Relaxed point defects in GeSSe (Pc)

Each is one defect in a periodic cell, named by the atoms that it adds and removes. Nearby atoms may have rearranged, and its site needn't be the most stable one. Unless it was free, the lattice is the bulk crystal's, which may come from another functional.

One S vacancy (Ge16S15Se16, charge +2), loosely relaxed in r2SCAN+rVV10:
47
Lattice="4.9983 -8.3541 6.0356 4.9983 8.3541 6.0356 -2.465 0 12.0191" pbc="T T T"
S 1.092 -0.814 3.003
Se 3.326 -4.982 5.869
Se 3.423 -0.954 5.986
Se 3.411 2.986 5.996
Ge 3.64 -4.848 8.177
Ge 3.789 3.163 8.331
Ge 5.224 -7.199 8.571
S 6.031 -0.977 8.949
S 5.78 -5.13 8.997
Se 2.645 -2.943 9.032
Se 2.799 1.13 9.035
Se 3.004 5.302 9.007
S 5.874 2.808 9.069
S -0.262 -0.7 9.29
Ge 5.04 0.844 9.778
Ge 3.11 -3.143 11.343
Ge 3.034 5.138 11.339
Se 2.301 -5.28 11.933
Se 1.993 3.081 11.882
Se 8.513 -1.34 12.043
S 5.47 0.913 11.963
S 5.207 -2.866 12.072
Se 2.206 -1.059 12.058
S -1.04 0.858 12.248
S 4.865 5.222 12.693
Ge 4.458 -0.881 12.803
Ge 3.527 6.559 13.854
Ge 2.611 2.984 14.125
Ge 2.399 -5.101 14.283
Se 7.915 1.234 14.665
Se 1.472 -3.023 14.853
S 4.676 2.788 14.939
S 4.87 -0.946 15.006
Se 1.723 5.127 14.957
Se 1.619 1.09 15.087
S 4.381 -5.366 15.341
Ge 3.883 0.875 15.826
Ge 3.506 -7.289 16.01
Ge 1.862 -2.986 17.177
Ge 1.997 4.946 17.347
S 3.957 -2.768 17.941
S 4.257 0.993 18.01
S 4.094 5.227 18.127
Se 7.099 -1.126 18.166
Ge 3.205 -0.83 18.769
Ge 3.257 7.135 18.865
Se 6.373 1.201 21.103

One S vacancy (Ge16S15Se16), relaxed in r2SCAN+rVV10:
47
Lattice="4.9983 -8.3541 6.0356 4.9983 8.3541 6.0356 -2.465 0 12.0191" pbc="T T T"
S 1.017 -0.939 2.918
Ge -0.162 0.652 4.016
Ge 4.326 5.181 5.278
Ge 4.321 -3.244 5.391
Se 3.421 3.123 5.971
Se 3.586 -5.367 6.111
Se 3.331 -1.197 6.134
Ge -0.641 -0.635 6.274
Ge 5.575 -0.899 6.844
Ge 3.758 3.209 8.301
Ge 3.773 -5.287 8.469
S -0.074 -0.589 8.469
Se 2.717 5.206 8.943
Se 2.794 -3.227 9.021
S 6.022 -0.895 9.038
Se 2.81 1.14 9.005
S 5.818 2.912 9.164
S 5.694 -5.652 9.583
Ge -1.176 0.973 9.644
Ge 5.013 0.928 9.837
Ge 3.147 -3.253 11.339
Ge 3.088 5.205 11.268
S -0.69 0.827 11.833
S 5.183 5.639 11.932
Se 2.239 -5.306 12.045
Se 2.145 -1.215 12.048
Se 8.409 -1.094 12.038
S 5.356 0.916 12.048
Se 2.23 3.138 11.972
S 5.216 -2.884 12.136
Ge -1.814 -0.89 12.726
Ge 4.364 -0.926 12.827
Ge 2.504 3.213 14.308
Ge 2.437 -5.104 14.378
S 4.717 -0.938 15.036
Se 1.517 1.148 14.984
Se 1.543 5.253 14.967
Se 1.406 -3.127 15.098
Se 7.701 1.019 15.087
S 4.518 -5.31 15.183
S 4.553 2.88 15.172
Ge 3.718 0.898 15.819
Se 7.045 -1.123 17.995
S 4.057 0.938 18.032
S 3.957 5.478 18.046
S 3.945 -2.849 18.141
Se 6.542 1.152 21.103

One S vacancy (Ge16S15Se16, charge -2), loosely relaxed in r2SCAN+rVV10:
47
Lattice="4.9983 -8.3541 6.0356 4.9983 8.3541 6.0356 -2.465 0 12.0191" pbc="T T T"
Ge 0.539 -0.903 0.962
S 0.93 -0.83 3.098
Ge 4.208 5.226 5.35
Se 3.469 -5.241 5.9
Se 3.382 -1.142 5.873
Se 3.217 3.175 5.998
Ge -0.031 -0.767 6.833
Ge 3.77 -5.183 8.256
Ge 3.652 3.229 8.313
Se 2.683 -3.166 8.915
S 5.925 -0.938 8.907
Se 2.695 1.135 8.983
S 5.76 2.827 9.01
Se 2.832 5.269 9.085
S 5.738 -5.358 9.172
S -0.263 -1.157 9.233
Ge 4.924 0.883 9.724
Ge -1.178 0.699 9.878
Ge 4.799 -7.361 10.245
Ge 3.115 -3.222 11.212
Ge 3.29 5.306 11.439
Se 2.35 -5.349 11.932
S 5.282 0.943 11.929
S 5.193 -2.832 12.006
Se 2.113 -1.187 11.985
Se 2.061 3.334 11.985
S -0.933 0.905 12.095
Se 8.308 -1.071 12.154
S 5.308 5.265 12.279
Ge 4.33 -0.902 12.751
Ge 2.616 -5.315 14.293
Ge 2.42 3.252 14.294
Se 1.644 -3.244 14.872
Se 7.694 1.186 14.878
S 4.735 -0.894 14.952
Se 1.486 1.172 15.002
S 4.525 2.905 15.025
Se 1.469 5.277 15.029
S 4.669 -5.689 15.113
Ge 3.726 0.943 15.733
Ge 1.903 -3.22 17.217
S 4.131 0.948 17.941
S 3.974 -2.83 18.014
Se 7.526 -0.947 18.101
S 3.782 5.43 18.265
Ge 3.125 -0.884 18.71
Se 6.596 1.047 21.085

One S vacancy (Ge16S15Se16, charge -1, atomic moments summing to 0.7 μB), relaxed in r2SCAN+rVV10:
47
Lattice="4.9983 -8.3541 6.0356 4.9983 8.3541 6.0356 -2.465 0 12.0191" pbc="T T T"
Ge 0.651 -0.929 0.8
S 1.04 -0.982 2.96
Ge -0.049 0.754 4.063
Ge 4.327 -3.235 5.309
Ge 4.283 5.203 5.28
Se 3.506 -5.309 6.016
Se 3.336 -1.172 6.014
Se 3.331 3.161 5.98
Ge -0.542 -0.597 6.604
Ge 5.564 -0.882 6.77
Ge 3.688 3.245 8.306
Ge 3.817 -5.275 8.369
S -0.202 -0.935 8.928
Se 2.79 -3.235 8.977
S 5.969 -0.885 8.974
Se 2.733 1.155 8.974
Se 2.731 5.263 9
S 5.766 2.903 9.109
S 5.803 -5.554 9.305
Ge -1.148 0.839 9.803
Ge 4.948 0.928 9.778
Ge 3.151 -3.256 11.289
Ge 3.121 5.285 11.341
Se 2.33 -5.351 11.996
Se 2.13 -1.22 12.008
S -0.803 0.891 12.01
S 5.313 0.93 11.986
Se 2.179 3.206 11.964
S 5.215 -2.854 12.097
Se 8.402 -1.086 12.088
S 5.179 5.607 12.092
Ge 4.342 -0.91 12.794
Ge 2.568 -5.211 14.341
Ge 2.45 3.236 14.292
Se 1.546 -3.194 14.991
S 4.726 -0.89 14.999
Se 7.778 1.061 15.019
Se 1.495 1.16 14.986
Se 1.47 5.259 14.975
S 4.637 -5.51 15.149
S 4.519 2.92 15.123
Ge 3.711 0.938 15.782
S 4.057 0.965 17.995
S 3.92 5.45 18.039
S 3.943 -2.834 18.088
Se 7.103 -1.078 18.083
Se 6.601 1.108 21.107

One S vacancy (Ge16S15Se16, charge +1, atomic moments summing to 0.7 μB), loosely relaxed in r2SCAN+rVV10:
47
Lattice="4.9983 -8.3541 6.0356 4.9983 8.3541 6.0356 -2.465 0 12.0191" pbc="T T T"
Ge 0.63 -0.97 0.764
S 1.037 -0.96 2.97
Ge 0.027 0.852 3.789
Ge 3.761 -3.132 5.108
Se 4.05 -5.228 5.971
Se 3.063 -1.135 5.969
S 0.324 0.881 6.004
Se 3.517 3.036 6.024
Ge -0.629 -0.97 6.816
Ge 4.855 0.188 7.003
Ge 3.863 -5.141 8.364
Ge 3.763 3.286 8.361
Se 2.783 -3.15 8.91
S 5.818 -0.76 8.855
S -0.207 -0.933 9.012
Se 2.759 5.292 8.987
Se 2.783 1.239 9.118
S 5.819 2.959 9.216
S 5.878 -5.494 9.266
Ge -1.241 0.884 9.78
Ge 5.027 0.986 9.957
Ge 3.16 -3.194 11.241
Ge 3.071 5.137 11.316
Se 2.181 -5.216 11.947
S 5.272 -2.9 11.961
Se 8.407 -1.211 12.035
Se 2.247 -1.132 11.988
S -0.835 0.858 11.987
Se 2.105 3.106 11.99
S 5.458 0.936 12.114
S 5.146 5.392 12.156
Ge 4.483 -0.962 12.771
Ge 2.48 -5.208 14.278
Ge 2.524 3.142 14.31
Se 1.517 -3.076 14.847
Se 7.849 1.133 14.948
S 4.826 -1.014 14.962
Se 1.579 1.073 15.023
Se 1.547 5.169 14.983
S 4.536 -5.473 15.126
S 4.596 2.831 15.117
Ge 3.817 0.822 15.75
Ge 1.933 5.102 17.29
S 4.294 0.458 17.887
Se 7.147 -1.168 18.117
S 4.003 5.437 18.098
Se 6.517 1.107 21.061

One S vacancy (Ge16S15Se16, charge +2), relaxed in HSE06:
47
Lattice="4.9983 -8.3541 6.0356 4.9983 8.3541 6.0356 -2.465 0 12.0191" pbc="T T T"
S 1.086 -0.807 2.975
Se 3.329 -4.987 5.892
Se 3.405 -0.964 5.989
Se 3.407 3.016 5.995
Ge 3.654 -4.843 8.191
Ge 3.784 3.168 8.33
Ge 5.225 -7.199 8.558
S 6.018 -0.946 8.92
S 5.794 -5.147 8.959
Se 2.798 1.145 9.023
Se 2.988 5.289 9.015
Se 2.649 -2.962 9.065
S 5.853 2.806 9.059
S -0.266 -0.715 9.283
Ge 5.026 0.852 9.765
Ge 3.051 5.144 11.344
Ge 3.124 -3.16 11.365
S 5.451 0.902 11.945
Se 2.006 3.111 11.896
Se 2.316 -5.276 11.979
Se 8.518 -1.342 12.046
S 5.214 -2.859 12.069
Se 2.215 -1.094 12.078
S -1.047 0.844 12.23
S 4.869 5.239 12.684
Ge 4.458 -0.887 12.792
Ge 3.528 6.55 13.856
Ge 2.632 3.008 14.129
Ge 2.423 -5.108 14.318
Se 7.932 1.259 14.669
Se 1.474 -3.051 14.881
S 4.677 2.777 14.946
S 4.863 -0.936 14.986
Se 1.742 5.124 14.963
Se 1.626 1.125 15.075
S 4.403 -5.397 15.345
Ge 3.872 0.869 15.803
Ge 3.519 -7.307 16.006
Ge 1.844 -2.992 17.2
Ge 2.012 4.963 17.352
S 3.927 -2.756 17.946
S 4.229 0.985 17.982
S 4.091 5.24 18.141
Se 7.091 -1.147 18.176
Ge 3.177 -0.82 18.751
Ge 3.25 7.142 18.85
Se 6.393 1.212 21.116

One S vacancy (Ge16S15Se16, charge +1, atomic moments summing to 0.6 μB), loosely relaxed in HSE06:
47
Lattice="4.9983 -8.3541 6.0356 4.9983 8.3541 6.0356 -2.465 0 12.0191" pbc="T T T"
Ge 0.686 -1.115 0.876
S 0.949 -0.922 3.089
Se 3.46 3.055 5.918
Se 3.381 -5.029 5.973
Se 3.425 -0.993 5.96
Ge 3.674 -4.855 8.295
Ge 3.779 3.151 8.26
Ge 5.305 -7.168 8.633
S 6.036 -0.937 8.896
Se 2.882 5.221 8.942
Se 2.588 -2.957 9.05
Se 2.814 1.121 8.957
S 5.846 2.82 9.015
S -0.155 -0.779 9.126
S 5.741 -5.049 9.213
Ge 5.036 0.862 9.728
Ge 3.077 -3.129 11.34
Ge 3.026 5.098 11.265
S 5.432 0.928 11.912
Se 1.946 3.097 11.88
Se 2.291 -5.247 11.966
S 5.187 -2.816 11.998
Se 8.508 -1.293 12.023
Se 2.184 -1.065 12.086
S -1.165 0.98 12.337
S 4.884 5.145 12.53
Ge 4.438 -0.866 12.759
Ge 3.613 6.497 13.754
Ge 2.594 2.991 14.113
Ge 2.484 -5.138 14.309
Se 7.955 1.289 14.824
Se 1.478 -3.106 14.894
S 4.65 2.753 14.908
Se 1.772 5.137 14.926
S 4.848 -0.941 14.952
Se 1.601 1.095 15.051
S 4.489 -5.429 15.246
Ge 3.852 0.856 15.78
Ge 3.634 -7.366 15.993
Ge 1.853 -3.048 17.208
Ge 2.041 5.048 17.332
S 3.944 -2.773 17.931
S 4.229 0.971 17.955
Se 7.134 -1.176 18.117
S 4.092 5.35 18.151
Ge 3.19 -0.841 18.726
Se 6.482 1.184 21.072

One S vacancy (Ge16S15Se16), relaxed in HSE06:
47
Lattice="4.9983 -8.3541 6.0356 4.9983 8.3541 6.0356 -2.465 0 12.0191" pbc="T T T"
S 1.02 -0.939 2.914
Ge -0.176 0.638 3.995
Ge 4.344 5.181 5.282
Ge 4.329 -3.243 5.399
Se 3.434 3.149 5.999
Se 3.6 -5.343 6.148
Se 3.34 -1.215 6.145
Ge -0.634 -0.635 6.24
Ge 5.573 -0.89 6.829
Ge 3.758 3.212 8.323
S -0.072 -0.562 8.424
Ge 3.775 -5.301 8.499
Se 2.801 -3.251 9.045
S 6.015 -0.88 9.012
Se 2.811 1.153 9.012
Se 2.704 5.195 8.953
S 5.81 2.893 9.159
S 5.686 -5.672 9.605
Ge -1.174 0.967 9.624
Ge 5.003 0.922 9.825
Ge 3.099 5.205 11.268
Ge 3.151 -3.247 11.356
S -0.718 0.813 11.809
S 5.183 5.65 11.918
Se 8.414 -1.117 12.045
S 5.347 0.907 12.026
Se 2.241 3.162 12.003
Se 2.235 -5.283 12.059
S 5.212 -2.864 12.129
Se 2.149 -1.222 12.054
Ge -1.824 -0.889 12.731
Ge 4.358 -0.92 12.814
Ge 2.506 3.215 14.332
Ge 2.446 -5.101 14.386
S 4.717 -0.931 15.012
Se 1.52 1.166 15.003
Se 1.53 5.24 14.981
Se 1.402 -3.145 15.114
Se 7.692 1.027 15.104
S 4.519 -5.327 15.173
S 4.551 2.859 15.159
Ge 3.717 0.89 15.8
Se 7.068 -1.133 17.991
S 4.055 0.928 18.003
S 3.939 -2.83 18.135
S 3.957 5.496 18.056
Se 6.556 1.166 21.104

One S vacancy (Ge16S15Se16, charge -1, atomic moments summing to 0.7 μB), loosely relaxed in HSE06:
47
Lattice="4.9983 -8.3541 6.0356 4.9983 8.3541 6.0356 -2.465 0 12.0191" pbc="T T T"
Ge 0.645 -0.926 0.788
S 1.042 -0.962 2.938
Ge -0.06 0.742 4.052
Ge 4.336 -3.23 5.306
Ge 4.3 5.195 5.279
Se 3.343 -1.192 6.025
Se 3.347 3.18 6.009
Se 3.513 -5.274 6.057
Ge -0.536 -0.597 6.581
Ge 5.56 -0.878 6.758
Ge 3.689 3.245 8.328
Ge 3.814 -5.279 8.402
S -0.211 -0.922 8.895
Se 2.788 -3.24 8.985
S 5.964 -0.875 8.952
Se 2.737 1.169 8.988
Se 2.725 5.247 9.025
S 5.758 2.885 9.106
S 5.796 -5.582 9.311
Ge -1.158 0.831 9.783
Ge 4.943 0.92 9.767
Ge 3.161 -3.251 11.29
Ge 3.134 5.288 11.355
Se 2.338 -5.319 12.028
Se 2.136 -1.238 12.016
S -0.828 0.885 11.983
S 5.305 0.919 11.965
Se 2.191 3.224 11.988
S 5.21 -2.841 12.094
Se 8.409 -1.115 12.089
S 5.187 5.621 12.08
Ge 4.338 -0.907 12.781
Ge 2.456 3.237 14.309
Ge 2.565 -5.205 14.366
Se 1.539 -3.194 14.996
S 4.732 -0.88 14.974
Se 7.777 1.063 15.03
Se 1.504 1.174 14.995
Se 1.455 5.24 14.983
S 4.628 -5.529 15.141
S 4.518 2.901 15.112
Ge 3.712 0.93 15.766
S 4.054 0.949 17.968
S 3.918 5.465 18.041
S 3.934 -2.82 18.086
Se 7.123 -1.082 18.083
Se 6.602 1.122 21.118

One S vacancy (Ge16S15Se16, charge -2), loosely relaxed in HSE06:
47
Lattice="4.9983 -8.3541 6.0356 4.9983 8.3541 6.0356 -2.465 0 12.0191" pbc="T T T"
Ge 0.531 -0.903 0.946
S 0.926 -0.816 3.069
Ge 4.23 5.222 5.351
Se 3.474 -5.197 5.948
Se 3.387 -1.159 5.891
Se 3.247 3.196 6.025
Ge -0.048 -0.769 6.819
Ge 3.763 -5.183 8.295
Ge 3.656 3.226 8.335
Se 2.684 -3.165 8.939
S 5.93 -0.928 8.889
Se 2.701 1.143 8.992
S 5.755 2.811 9.004
Se 2.832 5.253 9.105
S 5.739 -5.378 9.165
S -0.282 -1.153 9.206
Ge 4.923 0.875 9.708
Ge -1.188 0.692 9.855
Ge 4.804 -7.364 10.223
Ge 3.12 -3.225 11.227
Ge 3.293 5.302 11.448
S 5.284 0.924 11.903
Se 2.359 -5.336 11.953
S 5.185 -2.816 12.002
Se 2.118 -1.202 11.979
Se 2.07 3.344 12.01
S -0.96 0.891 12.062
Se 8.315 -1.097 12.154
S 5.306 5.278 12.272
Ge 4.322 -0.898 12.736
Ge 2.617 -5.305 14.305
Ge 2.426 3.249 14.308
Se 1.655 -3.244 14.883
S 4.735 -0.875 14.925
Se 7.703 1.186 14.887
Se 1.493 1.185 15.025
S 4.519 2.896 15.026
Se 1.462 5.253 15.042
S 4.657 -5.706 15.103
Ge 3.726 0.941 15.72
Ge 1.914 -3.209 17.219
S 4.116 0.94 17.919
S 3.971 -2.81 18.01
Se 7.522 -0.964 18.105
S 3.788 5.443 18.263
Ge 3.12 -0.878 18.703
Se 6.601 1.068 21.09
